Relaxed structures from a DFT study of these cases:
- a single W adatom on α-cristobalite SiO2(101) with 4.9 single silanols per nm²
- a 2-atom W cluster on α-cristobalite SiO2(101) with 4.9 single silanols per nm²
- a 3-atom W cluster on α-cristobalite SiO2(101) with 4.9 single silanols per nm²
- a 4-atom W cluster on α-cristobalite SiO2(101) with 4.9 single silanols per nm²
- a 5-atom W cluster on α-cristobalite SiO2(101) with 4.9 single silanols per nm²
- a 6-atom W cluster on α-cristobalite SiO2(101) with 4.9 single silanols per nm²

They can include metastable forms and reference structures, such as a clean host or a free molecule. Learned potentials proposed many of the starting structures, and made any amorphous part.

A slab (H16O64Si32W, net moment 4 μB), relaxed in r2SCAN+rVV10 with the first 40 atoms held:
113
Lattice="12.8567 0 0 -2.0524 12.6918 0 0 0 26.8" pbc="T T F"
H 7.08 2.814 2
H 3.353 5.987 2
H -0.375 9.16 2
H 8.755 12.333 2
H 1.73 0.184 2.474
H 10.859 3.357 2.474
H 7.132 6.53 2.474
H 3.405 9.703 2.474
O 5.86 1.102 3.332
O 2.133 4.275 3.332
O 11.262 7.448 3.332
O 7.535 10.621 3.332
Si 6.589 2.542 3.355
Si 2.862 5.715 3.355
Si -0.866 8.888 3.355
Si 8.264 12.061 3.355
Si 2.254 0.294 3.843
O 9.267 0.518 3.774
Si 11.383 3.467 3.843
O 5.539 3.691 3.774
Si 7.656 6.64 3.843
O 1.812 6.864 3.774
Si 3.929 9.813 3.843
O 10.941 10.037 3.774
O 0 2.816 3.898
O 9.129 5.989 3.898
O 5.402 9.162 3.898
O 1.675 12.335 3.898
Si 5.232 0.017 4.345
O 2.383 1.84 4.29
Si 1.505 3.19 4.345
O 11.512 5.013 4.29
Si 10.634 6.363 4.345
O 7.785 8.186 4.29
Si 6.907 9.536 4.345
O 4.058 11.359 4.29
O 7.806 2.578 4.414
O 4.078 5.75 4.414
O 0.351 8.923 4.414
O 9.48 12.096 4.414
Si 9.106 1.718 4.849
Si 10.783 11.239 4.849
O 10.404 2.68 4.867
Si 5.378 4.89 4.85
O 6.681 5.846 4.868
Si 1.648 8.063 4.856
O 2.953 9.017 4.866
O -0.775 12.199 4.863
O 5.255 0.663 5.825
O 1.537 3.849 5.816
O 10.612 7.016 5.823
O 6.933 10.157 5.835
O 8.924 1.131 6.344
O 5.201 4.279 6.337
O 1.427 7.487 6.35
O 10.615 10.659 6.342
O 0.037 2.223 7.22
Si 4.599 0.423 7.276
Si 0.852 3.62 7.254
O 9.18 5.427 7.334
Si 9.978 6.848 7.293
O 5.432 8.575 7.302
Si 6.274 9.958 7.295
O 1.786 11.686 7.263
O 3.573 1.627 7.612
O -0.154 4.839 7.581
O 5.287 11.205 7.594
O 8.981 8.053 7.665
Si 9.42 1.355 7.868
Si 5.654 4.527 7.87
Si 1.943 7.682 7.876
Si -1.748 10.921 7.864
O 10.887 0.749 8.127
O 3.408 7.04 8.055
O -0.292 10.281 8.126
O 9.546 2.944 8.185
O 7.131 3.908 8.154
O 5.796 6.098 8.18
O -1.598 12.5 8.176
Si 12.434 1.149 8.35
Si 8.676 4.279 8.335
O 2.078 9.246 8.254
O 5.764 0.469 8.402
O 2.006 3.615 8.389
O 11.174 6.846 8.375
Si 4.939 7.459 8.371
O 7.42 9.977 8.433
Si 1.259 10.632 8.386
Si 3.332 2.76 8.747
Si -0.391 5.952 8.735
O 8.359 0.629 8.846
O 4.604 3.76 8.829
Si 8.788 9.191 8.826
O 10.029 10.227 8.827
Si 5.043 12.309 8.754
O 0.908 6.905 8.857
O -0.202 1.809 9.822
O 8.942 4.837 9.905
O 5.157 8.059 9.86
O 1.482 11.287 9.859
O -0.838 5.209 10.122
H 0.693 1.745 10.182
O 2.977 2.069 10.178
H 9.879 4.987 10.152
H 2.374 11.214 10.223
O 4.704 11.596 10.175
O 8.741 8.592 10.314
H 3.46 1.278 10.434
H -0.384 4.397 10.37
H 5.233 10.838 10.444
H 5.676 7.49 10.469
H 8.088 7.913 10.582
W 7.512 5.468 11.339

A slab (H16O64Si32W, net moment 4 μB), relaxed in r2SCAN+rVV10 with the first 40 atoms held:
113
Lattice="12.8567 0 0 -2.0524 12.6918 0 0 0 26.8" pbc="T T F"
H 7.08 2.814 2
H 3.353 5.987 2
H -0.375 9.16 2
H 8.755 12.333 2
H 1.73 0.184 2.474
H 10.859 3.357 2.474
H 7.132 6.53 2.474
H 3.405 9.703 2.474
O 5.86 1.102 3.332
O 2.133 4.275 3.332
O 11.262 7.448 3.332
O 7.535 10.621 3.332
Si 6.589 2.542 3.355
Si 2.862 5.715 3.355
Si -0.866 8.888 3.355
Si 8.264 12.061 3.355
Si 2.254 0.294 3.843
O 9.267 0.518 3.774
Si 11.383 3.467 3.843
O 5.539 3.691 3.774
Si 7.656 6.64 3.843
O 1.812 6.864 3.774
Si 3.929 9.813 3.843
O 10.941 10.037 3.774
O 0 2.816 3.898
O 9.129 5.989 3.898
O 5.402 9.162 3.898
O 1.675 12.335 3.898
Si 5.232 0.017 4.345
O 2.383 1.84 4.29
Si 1.505 3.19 4.345
O 11.512 5.013 4.29
Si 10.634 6.363 4.345
O 7.785 8.186 4.29
Si 6.907 9.536 4.345
O 4.058 11.359 4.29
O 7.806 2.578 4.414
O 4.078 5.75 4.414
O 0.351 8.923 4.414
O 9.48 12.096 4.414
Si 5.371 4.889 4.848
Si 9.104 1.72 4.858
O 10.409 2.675 4.865
O 6.681 5.839 4.868
Si 1.653 8.065 4.851
O 2.954 9.022 4.867
Si 10.78 11.24 4.857
O -0.773 12.194 4.864
O 5.264 0.661 5.823
O 1.55 3.846 5.817
O 10.634 6.971 5.842
O 6.943 10.171 5.829
O 5.097 4.297 6.322
O 8.92 1.16 6.362
O 1.475 7.485 6.352
O 10.604 10.689 6.367
O 0.125 2.132 7.195
O 1.804 11.651 7.232
Si 4.619 0.387 7.271
Si 0.907 3.546 7.256
Si 10.013 6.743 7.314
O 5.564 8.465 7.254
Si 6.309 9.902 7.286
O 9.251 5.325 7.382
O 3.58 1.569 7.632
O -0.136 4.731 7.625
O 5.267 11.087 7.636
O 9.032 7.963 7.68
Si 5.672 4.453 7.826
Si 9.408 1.351 7.898
O 7.133 3.781 7.883
Si 2.016 7.685 7.867
Si -1.751 10.884 7.899
O 10.895 0.751 8.1
O 3.482 7.065 8.079
O -0.277 10.264 8.11
O 5.843 6.009 8.218
O 9.514 2.903 8.332
O 2.102 9.241 8.271
O -1.635 12.446 8.309
O 5.787 0.409 8.389
Si 12.434 1.131 8.356
O 2.058 3.579 8.386
Si 8.594 4.238 8.405
O 11.245 6.776 8.381
Si 5.037 7.399 8.364
O 7.472 9.942 8.409
Si 1.271 10.623 8.373
Si -0.295 5.92 8.692
O 8.386 0.521 8.838
Si 3.372 2.71 8.764
O 4.657 3.687 8.83
O 0.986 6.871 8.829
Si 8.798 9.105 8.814
Si 5.049 12.235 8.761
O 10.072 10.102 8.86
O -0.224 1.907 9.786
O 5.24 8.032 9.846
O 1.485 11.301 9.838
O 8.41 4.822 9.889
H 0.648 1.805 10.194
O 2.998 2.031 10.194
H -0.499 4.166 10.155
O -0.53 5.143 10.171
H 6.115 7.924 10.24
H 2.377 11.235 10.203
O 4.682 11.558 10.196
O 8.461 8.454 10.257
H 3.438 1.209 10.433
H 9.135 5.199 10.436
H 5.182 10.785 10.473
H 9.106 7.849 10.67
W 11.215 6.001 11.744

A slab (H16O64Si32W, net moment 4 μB), relaxed in r2SCAN+rVV10 with the first 40 atoms held:
113
Lattice="12.8567 0 0 -2.0524 12.6918 0 0 0 26.8" pbc="T T F"
H 7.08 2.814 2
H 3.353 5.987 2
H -0.375 9.16 2
H 8.755 12.333 2
H 1.73 0.184 2.474
H 10.859 3.357 2.474
H 7.132 6.53 2.474
H 3.405 9.703 2.474
O 5.86 1.102 3.332
O 2.133 4.275 3.332
O 11.262 7.448 3.332
O 7.535 10.621 3.332
Si 6.589 2.542 3.355
Si 2.862 5.715 3.355
Si -0.866 8.888 3.355
Si 8.264 12.061 3.355
Si 2.254 0.294 3.843
O 9.267 0.518 3.774
Si 11.383 3.467 3.843
O 5.539 3.691 3.774
Si 7.656 6.64 3.843
O 1.812 6.864 3.774
Si 3.929 9.813 3.843
O 10.941 10.037 3.774
O 0 2.816 3.898
O 9.129 5.989 3.898
O 5.402 9.162 3.898
O 1.675 12.335 3.898
Si 5.232 0.017 4.345
O 2.383 1.84 4.29
Si 1.505 3.19 4.345
O 11.512 5.013 4.29
Si 10.634 6.363 4.345
O 7.785 8.186 4.29
Si 6.907 9.536 4.345
O 4.058 11.359 4.29
O 7.806 2.578 4.414
O 4.078 5.75 4.414
O 0.351 8.923 4.414
O 9.48 12.096 4.414
Si 9.109 1.722 4.848
Si 5.378 4.891 4.847
O 10.407 2.681 4.861
O 6.676 5.853 4.865
Si 1.651 8.063 4.851
O 2.953 9.02 4.866
Si 10.776 11.236 4.858
O -0.775 12.189 4.864
O 5.253 0.634 5.836
O 1.526 3.835 5.823
O 10.669 7.026 5.812
O 6.876 10.195 5.82
O 8.946 1.151 6.345
O 5.195 4.298 6.339
O 1.486 7.448 6.339
O 10.556 10.669 6.357
O 9.161 5.401 7.202
Si 9.979 6.795 7.245
Si 4.589 0.436 7.294
O 0.111 2.161 7.259
Si 0.867 3.592 7.272
O 5.442 8.609 7.328
Si 6.239 10.032 7.289
O 1.694 11.746 7.305
O 3.601 1.685 7.587
O -0.165 4.792 7.603
O 8.97 8.013 7.565
O 5.248 11.237 7.667
Si 9.424 1.421 7.87
Si 5.684 4.528 7.864
Si 1.922 7.699 7.878
Si 11.055 10.857 7.89
O 10.878 0.784 8.146
O 7.154 3.932 8.127
O -0.333 10.229 8.078
O 9.575 2.999 8.186
O 5.808 6.118 8.168
O 3.403 7.098 8.184
O 2.048 9.271 8.181
Si 8.699 4.34 8.344
Si 4.952 7.46 8.336
O -1.679 12.419 8.28
O 5.732 0.462 8.432
Si 12.432 1.125 8.396
O 2.032 3.644 8.396
O 11.132 6.788 8.379
O 7.443 10.03 8.362
Si 1.202 10.636 8.382
Si 3.36 2.787 8.748
Si -0.405 5.923 8.74
Si 8.72 9.117 8.722
O 8.334 0.732 8.822
O 4.625 3.799 8.84
O 0.868 6.921 8.824
Si 5.052 12.375 8.829
O 10.021 10.064 8.862
O 8.919 5.026 9.806
O -0.189 1.804 9.857
O 5.276 8.008 9.898
O 1.424 11.223 9.875
H 6.229 8.149 10.11
O 8.238 8.348 10.088
H 0.71 1.742 10.207
O 3.017 2.071 10.166
H 9.817 4.97 10.162
O -0.765 5.221 10.163
H 8.651 7.501 10.296
O 5.009 11.791 10.319
H 3.527 1.295 10.422
H -0.346 4.38 10.372
H 2.044 10.704 10.434
H 4.411 11.052 10.584
W 3.883 8.692 11.33

A slab (H16O64Si32W, net moment 4 μB), relaxed in r2SCAN+rVV10 with the first 40 atoms held:
113
Lattice="12.8567 0 0 -2.0524 12.6918 0 0 0 26.8" pbc="T T F"
H 7.08 2.814 2
H 3.353 5.987 2
H -0.375 9.16 2
H 8.755 12.333 2
H 1.73 0.184 2.474
H 10.859 3.357 2.474
H 7.132 6.53 2.474
H 3.405 9.703 2.474
O 5.86 1.102 3.332
O 2.133 4.275 3.332
O 11.262 7.448 3.332
O 7.535 10.621 3.332
Si 6.589 2.542 3.355
Si 2.862 5.715 3.355
Si -0.866 8.888 3.355
Si 8.264 12.061 3.355
Si 2.254 0.294 3.843
O 9.267 0.518 3.774
Si 11.383 3.467 3.843
O 5.539 3.691 3.774
Si 7.656 6.64 3.843
O 1.812 6.864 3.774
Si 3.929 9.813 3.843
O 10.941 10.037 3.774
O 0 2.816 3.898
O 9.129 5.989 3.898
O 5.402 9.162 3.898
O 1.675 12.335 3.898
Si 5.232 0.017 4.345
O 2.383 1.84 4.29
Si 1.505 3.19 4.345
O 11.512 5.013 4.29
Si 10.634 6.363 4.345
O 7.785 8.186 4.29
Si 6.907 9.536 4.345
O 4.058 11.359 4.29
O 7.806 2.578 4.414
O 4.078 5.75 4.414
O 0.351 8.923 4.414
O 9.48 12.096 4.414
Si 9.109 1.722 4.848
Si 5.378 4.891 4.848
O 10.407 2.68 4.861
O 6.676 5.853 4.864
Si 1.651 8.063 4.851
O 2.953 9.019 4.866
Si 10.777 11.237 4.857
O -0.775 12.189 4.864
O 5.254 0.633 5.837
O 1.53 3.837 5.822
O 10.668 7.024 5.814
O 6.88 10.188 5.823
O 8.942 1.154 6.346
O 5.196 4.304 6.342
O 1.479 7.449 6.338
O 10.555 10.673 6.357
O 0.108 2.162 7.25
O 9.155 5.401 7.204
Si 9.976 6.794 7.245
Si 4.589 0.436 7.294
Si 0.866 3.592 7.267
O 5.432 8.61 7.33
Si 6.238 10.027 7.29
O 1.69 11.748 7.305
O 3.606 1.688 7.585
O -0.165 4.794 7.594
O 8.971 8.015 7.564
O 5.251 11.24 7.656
Si 9.42 1.421 7.871
Si 5.679 4.533 7.869
Si 1.912 7.699 7.877
Si 11.053 10.862 7.89
O 10.877 0.789 8.144
O 7.148 3.937 8.138
O -0.337 10.231 8.08
O 9.567 2.999 8.191
O 5.8 6.123 8.178
O 3.391 7.093 8.178
O 2.041 9.272 8.182
Si 8.694 4.343 8.348
Si 4.938 7.462 8.337
O -1.68 12.424 8.279
O 5.732 0.458 8.434
Si 12.43 1.13 8.39
O 2.027 3.641 8.395
O 11.127 6.782 8.382
O 7.435 10.019 8.37
Si 1.198 10.638 8.384
Si 3.356 2.787 8.748
Si -0.408 5.917 8.737
Si 8.72 9.116 8.726
O 8.335 0.725 8.824
O 4.617 3.803 8.842
O 0.86 6.922 8.824
Si 5.052 12.37 8.825
O 10.015 10.074 8.86
O -0.189 1.819 9.848
O 8.92 5.03 9.809
O 5.237 8.017 9.902
O 1.428 11.229 9.873
H 6.184 8.16 10.128
O 8.261 8.345 10.095
H 0.708 1.752 10.202
O 3.013 2.066 10.164
H 9.819 4.974 10.163
O -0.761 5.2 10.155
H -0.373 4.337 10.331
H 8.667 7.491 10.287
O 5.016 11.77 10.31
H 3.516 1.284 10.413
H 2.016 10.686 10.448
H 4.364 11.085 10.583
W 3.827 8.689 11.332

A slab (H16O64Si32W), relaxed in r2SCAN+rVV10 with the first 40 atoms held:
113
Lattice="12.8567 0 0 -2.0524 12.6918 0 0 0 26.8" pbc="T T F"
H 7.08 2.814 2
H 3.353 5.987 2
H -0.375 9.16 2
H 8.755 12.333 2
H 1.73 0.184 2.474
H 10.859 3.357 2.474
H 7.132 6.53 2.474
H 3.405 9.703 2.474
O 5.86 1.102 3.332
O 2.133 4.275 3.332
O 11.262 7.448 3.332
O 7.535 10.621 3.332
Si 6.589 2.542 3.355
Si 2.862 5.715 3.355
Si -0.866 8.888 3.355
Si 8.264 12.061 3.355
Si 2.254 0.294 3.843
O 9.267 0.518 3.774
Si 11.383 3.467 3.843
O 5.539 3.691 3.774
Si 7.656 6.64 3.843
O 1.812 6.864 3.774
Si 3.929 9.813 3.843
O 10.941 10.037 3.774
O 0 2.816 3.898
O 9.129 5.989 3.898
O 5.402 9.162 3.898
O 1.675 12.335 3.898
Si 5.232 0.017 4.345
O 2.383 1.84 4.29
Si 1.505 3.19 4.345
O 11.512 5.013 4.29
Si 10.634 6.363 4.345
O 7.785 8.186 4.29
Si 6.907 9.536 4.345
O 4.058 11.359 4.29
O 7.806 2.578 4.414
O 4.078 5.75 4.414
O 0.351 8.923 4.414
O 9.48 12.096 4.414
Si 9.109 1.723 4.845
O 10.406 2.678 4.865
Si 5.378 4.896 4.853
O 6.68 5.85 4.861
Si 1.648 8.053 4.85
O 2.948 9.019 4.859
Si 10.785 11.236 4.864
O -0.78 12.203 4.856
O 5.222 0.664 5.844
O 1.492 3.853 5.81
O 10.628 7.022 5.817
O 6.932 10.195 5.817
O 8.927 1.145 6.346
O 1.481 7.341 6.289
O 5.2 4.343 6.361
O 10.641 10.671 6.371
Si 4.433 0.486 7.244
Si 0.775 3.685 7.239
O 5.364 8.625 7.226
Si 6.22 9.99 7.238
O 1.528 11.823 7.212
O -0.027 2.278 7.259
O 9.073 5.477 7.26
Si 9.918 6.859 7.251
O -0.244 4.904 7.53
O 8.94 8.113 7.547
O 5.232 11.25 7.525
O 3.558 1.782 7.627
Si 1.864 7.726 7.817
Si 9.361 1.458 7.874
Si 5.617 4.636 7.901
O 1.893 9.314 7.896
Si 11.06 10.948 7.925
O 10.798 0.85 8.243
O 9.447 3.032 8.171
O 7.07 4.02 8.233
O 5.736 6.216 8.212
O 3.339 7.191 8.213
O -1.734 12.537 8.203
O -0.367 10.358 8.331
Si 12.367 1.218 8.405
O 1.937 3.752 8.359
Si 8.626 4.405 8.396
O 11.059 6.863 8.397
Si 4.886 7.577 8.381
O 7.335 10.027 8.405
Si 1.237 10.713 8.434
O 5.57 0.36 8.457
Si 4.976 12.369 8.633
Si -0.464 5.999 8.71
Si 8.694 9.196 8.73
O 8.223 0.723 8.797
Si 3.26 2.914 8.765
O 4.528 3.914 8.847
O 0.807 6.99 8.8
O 9.928 10.222 8.838
O 5.185 8.277 9.827
O -0.21 1.876 9.865
O 8.93 5.018 9.868
H 9.857 5.005 10.149
O -0.819 5.25 10.112
O 8.332 8.448 10.131
O 4.65 11.611 10.112
H 0.713 1.884 10.162
O 2.876 2.281 10.202
H 6.09 8.169 10.155
H 1.185 12.606 10.176
H -0.352 4.438 10.334
H 5.105 10.774 10.301
H 8.841 7.673 10.389
W 2.479 11.532 10.376
H 3.275 1.426 10.469
O 1.841 10.482 11.515

A slab (H16O64Si32W, net moment 4 μB), relaxed in PBEsol with the first 40 atoms held:
113
Lattice="12.8567 0 0 -2.0524 12.6918 0 0 0 26.8" pbc="T T F"
H 7.08 2.814 2
H 3.353 5.987 2
H -0.375 9.16 2
H 8.755 12.333 2
H 1.73 0.184 2.474
H 10.859 3.357 2.474
H 7.132 6.53 2.474
H 3.405 9.703 2.474
O 5.86 1.102 3.332
O 2.133 4.275 3.332
O 11.262 7.448 3.332
O 7.535 10.621 3.332
Si 6.589 2.542 3.355
Si 2.862 5.715 3.355
Si -0.866 8.888 3.355
Si 8.264 12.061 3.355
Si 2.254 0.294 3.843
O 9.267 0.518 3.774
Si 11.383 3.467 3.843
O 5.539 3.691 3.774
Si 7.656 6.64 3.843
O 1.812 6.864 3.774
Si 3.929 9.813 3.843
O 10.941 10.037 3.774
O 0 2.816 3.898
O 9.129 5.989 3.898
O 5.402 9.162 3.898
O 1.675 12.335 3.898
Si 5.232 0.017 4.345
O 2.383 1.84 4.29
Si 1.505 3.19 4.345
O 11.512 5.013 4.29
Si 10.634 6.363 4.345
O 7.785 8.186 4.29
Si 6.907 9.536 4.345
O 4.058 11.359 4.29
O 7.806 2.578 4.414
O 4.078 5.75 4.414
O 0.351 8.923 4.414
O 9.48 12.096 4.414
Si 9.113 1.722 4.862
O 10.415 2.683 4.878
Si 5.381 4.89 4.863
O 6.682 5.855 4.881
Si 1.653 8.061 4.866
O 2.959 9.02 4.882
Si 10.779 11.235 4.874
O -0.769 12.19 4.88
O 5.252 0.622 5.849
O 1.533 3.835 5.83
O 10.67 7.027 5.82
O 6.871 10.184 5.834
O 8.952 1.171 6.376
O 5.202 4.313 6.372
O 1.478 7.454 6.365
O 10.559 10.685 6.389
O 9.138 5.4 7.211
Si 4.584 0.425 7.313
O 0.107 2.146 7.264
Si 0.863 3.585 7.279
Si 9.968 6.795 7.254
Si 6.224 10.032 7.308
O 1.677 11.734 7.335
O 5.41 8.612 7.362
O 3.589 1.683 7.589
O -0.184 4.785 7.594
O 8.953 8.019 7.564
O 5.236 11.252 7.673
Si 9.414 1.445 7.915
Si 5.667 4.539 7.915
Si 1.895 7.694 7.92
Si 11.036 10.865 7.94
O 10.87 0.81 8.223
O 7.141 3.951 8.215
O 5.789 6.13 8.244
O 3.377 7.086 8.244
O 2.029 9.266 8.247
O -0.351 10.233 8.159
O 9.568 3.025 8.256
Si 12.431 1.15 8.449
O 2.021 3.654 8.417
Si 8.691 4.374 8.401
O 11.118 6.795 8.4
Si 4.925 7.476 8.397
O 7.424 10.04 8.394
Si 1.192 10.644 8.448
O -1.696 12.425 8.358
O 5.718 0.469 8.468
Si 8.694 9.104 8.746
Si 3.341 2.771 8.769
Si -0.431 5.897 8.756
O 8.321 0.746 8.864
O 4.607 3.789 8.886
O 0.845 6.898 8.87
O 9.996 10.057 8.909
Si 5.043 12.374 8.864
O 8.951 5.106 9.846
O -0.147 1.877 9.891
O 1.453 11.241 9.939
O 5.276 8.042 9.962
O 8.184 8.296 10.094
H 0.787 1.837 10.19
O 2.961 2.03 10.177
H 9.885 5.065 10.152
O -0.827 5.153 10.161
H 8.552 7.398 10.227
H 6.255 8.187 10.15
H -0.488 4.245 10.286
H 3.411 1.186 10.375
O 5.014 11.783 10.357
H 2.129 10.714 10.46
H 4.409 11.018 10.622
W 3.893 8.791 11.314

A slab (H16O64Si32W, net moment 4 μB), relaxed in rev-vdW-DF2 with the first 40 atoms held:
113
Lattice="12.8567 0 0 -2.0524 12.6918 0 0 0 26.8" pbc="T T F"
H 7.08 2.814 2
H 3.353 5.987 2
H -0.375 9.16 2
H 8.755 12.333 2
H 1.73 0.184 2.474
H 10.859 3.357 2.474
H 7.132 6.53 2.474
H 3.405 9.703 2.474
O 5.86 1.102 3.332
O 2.133 4.275 3.332
O 11.262 7.448 3.332
O 7.535 10.621 3.332
Si 6.589 2.542 3.355
Si 2.862 5.715 3.355
Si -0.866 8.888 3.355
Si 8.264 12.061 3.355
Si 2.254 0.294 3.843
O 9.267 0.518 3.774
Si 11.383 3.467 3.843
O 5.539 3.691 3.774
Si 7.656 6.64 3.843
O 1.812 6.864 3.774
Si 3.929 9.813 3.843
O 10.941 10.037 3.774
O 0 2.816 3.898
O 9.129 5.989 3.898
O 5.402 9.162 3.898
O 1.675 12.335 3.898
Si 5.232 0.017 4.345
O 2.383 1.84 4.29
Si 1.505 3.19 4.345
O 11.512 5.013 4.29
Si 10.634 6.363 4.345
O 7.785 8.186 4.29
Si 6.907 9.536 4.345
O 4.058 11.359 4.29
O 7.806 2.578 4.414
O 4.078 5.75 4.414
O 0.351 8.923 4.414
O 9.48 12.096 4.414
Si 9.11 1.718 4.867
O 10.416 2.681 4.888
Si 5.379 4.887 4.868
O 6.684 5.854 4.891
Si 1.651 8.059 4.869
O 2.961 9.019 4.893
Si 10.778 11.233 4.877
O -0.767 12.19 4.89
O 5.258 0.635 5.849
O 1.532 3.841 5.834
O 10.671 7.031 5.824
O 6.878 10.194 5.835
O 8.935 1.14 6.371
O 5.187 4.294 6.371
O 1.463 7.433 6.361
O 10.546 10.659 6.383
O 9.169 5.379 7.226
Si 4.592 0.429 7.316
O 0.124 2.138 7.275
Si 0.868 3.587 7.289
Si 9.976 6.792 7.264
Si 6.238 10.022 7.312
O 1.701 11.723 7.329
O 5.445 8.585 7.358
O 3.584 1.675 7.608
O -0.187 4.782 7.618
O 8.946 8.006 7.585
O 5.225 11.225 7.687
Si 9.438 1.398 7.904
Si 5.694 4.506 7.906
Si 1.925 7.668 7.906
Si 11.068 10.832 7.923
O -0.319 10.173 8.094
O 10.896 0.734 8.163
O 9.616 2.981 8.238
O 7.167 3.883 8.157
O 5.846 6.1 8.238
O 3.406 7.029 8.185
O 2.091 9.246 8.225
O -1.632 12.398 8.329
Si 12.451 1.103 8.43
O 2.03 3.659 8.43
Si 8.714 4.319 8.386
O 11.129 6.803 8.415
Si 4.952 7.433 8.377
O 7.44 10.042 8.403
Si 1.216 10.607 8.418
O 5.731 0.47 8.474
Si 3.35 2.774 8.788
Si -0.417 5.907 8.777
Si 8.712 9.107 8.765
O 8.35 0.712 8.875
O 4.633 3.777 8.897
O 0.873 6.899 8.878
O 10.03 10.047 8.913
Si 5.051 12.361 8.872
O -0.186 1.801 9.899
O 8.923 5.019 9.857
O 1.43 11.203 9.922
O 5.235 8.003 9.957
O 8.224 8.33 10.138
O 2.982 2.046 10.21
H 9.833 4.966 10.214
O -0.798 5.187 10.2
H 6.195 8.152 10.186
H 0.723 1.739 10.255
H 8.623 7.459 10.325
H -0.403 4.315 10.383
O 5.011 11.766 10.371
H 3.479 1.244 10.453
H 2.011 10.643 10.503
H 4.416 11.014 10.636
W 3.836 8.672 11.389

A slab (H16O64Si32W2), relaxed in r2SCAN+rVV10 with the first 40 atoms held:
114
Lattice="12.8567 0 0 -2.0524 12.6918 0 0 0 26.8" pbc="T T F"
H 7.08 2.814 2
H 3.353 5.987 2
H -0.375 9.16 2
H 8.755 12.333 2
H 1.73 0.184 2.474
H 10.859 3.357 2.474
H 7.132 6.53 2.474
H 3.405 9.703 2.474
O 5.86 1.102 3.332
O 2.133 4.275 3.332
O 11.262 7.448 3.332
O 7.535 10.621 3.332
Si 6.589 2.542 3.355
Si 2.862 5.715 3.355
Si -0.866 8.888 3.355
Si 8.264 12.061 3.355
Si 2.254 0.294 3.843
O 9.267 0.518 3.774
Si 11.383 3.467 3.843
O 5.539 3.691 3.774
Si 7.656 6.64 3.843
O 1.812 6.864 3.774
Si 3.929 9.813 3.843
O 10.941 10.037 3.774
O 0 2.816 3.898
O 9.129 5.989 3.898
O 5.402 9.162 3.898
O 1.675 12.335 3.898
Si 5.232 0.017 4.345
O 2.383 1.84 4.29
Si 1.505 3.19 4.345
O 11.512 5.013 4.29
Si 10.634 6.363 4.345
O 7.785 8.186 4.29
Si 6.907 9.536 4.345
O 4.058 11.359 4.29
O 7.806 2.578 4.414
O 4.078 5.75 4.414
O 0.351 8.923 4.414
O 9.48 12.096 4.414
Si 9.109 1.714 4.849
Si 10.781 11.236 4.843
O 10.403 2.68 4.861
Si 5.381 4.892 4.856
O 6.68 5.85 4.863
Si 1.65 8.065 4.856
O 2.952 9.021 4.862
O -0.779 12.199 4.861
O 5.257 0.677 5.815
O 1.465 3.855 5.822
O 10.609 7.048 5.797
O 6.912 10.188 5.823
O 8.977 1.069 6.324
O 10.616 10.607 6.321
O 5.232 4.314 6.361
O 1.465 7.497 6.359
Si 4.57 0.49 7.256
Si 0.833 3.725 7.3
Si 9.986 6.945 7.272
O 5.449 8.609 7.305
Si 6.24 10.018 7.278
O 1.709 11.782 7.258
O 0.011 2.333 7.377
O 9.191 5.542 7.406
O 3.578 1.73 7.551
O 8.979 8.168 7.574
O 5.247 11.255 7.59
O -0.152 4.949 7.666
Si 9.432 1.4 7.847
Si -1.751 10.922 7.83
Si 5.697 4.573 7.895
Si 1.956 7.759 7.885
O 9.543 3.005 7.969
O -1.614 12.516 8.021
O 3.417 7.127 8.133
O 10.886 0.787 8.201
O 7.17 3.984 8.204
O 5.801 6.149 8.209
O 2.1 9.339 8.184
O -0.301 10.304 8.151
O 11.214 7.058 8.303
O 5.722 0.517 8.392
Si 12.443 1.14 8.374
O 2.048 3.733 8.367
Si 8.732 4.334 8.369
Si 4.957 7.512 8.399
O 7.397 10.07 8.412
Si 1.248 10.694 8.374
Si 3.345 2.839 8.711
Si 8.755 9.266 8.75
Si 5.017 12.383 8.735
O 8.329 0.705 8.805
O 4.641 3.795 8.849
Si -0.412 6.112 8.779
O 10.021 10.267 8.834
O 0.909 7.04 8.884
O 0.003 1.534 9.924
O 9.076 4.74 9.933
O 5.162 8.107 9.894
O 1.481 11.328 9.854
H 0.964 1.647 10.069
O 2.929 2.084 10.102
H 9.954 5.153 10.076
O 11.91 5.55 10.193
O 8.46 8.563 10.185
H 2.377 11.262 10.208
O 4.686 11.71 10.177
H 6.048 8.051 10.268
H 3.446 1.32 10.377
H 11.999 4.621 10.552
H 5.315 11.092 10.558
H 9.195 8.23 10.706
W 9.541 2.805 11.295
W 11.592 2.482 11.633
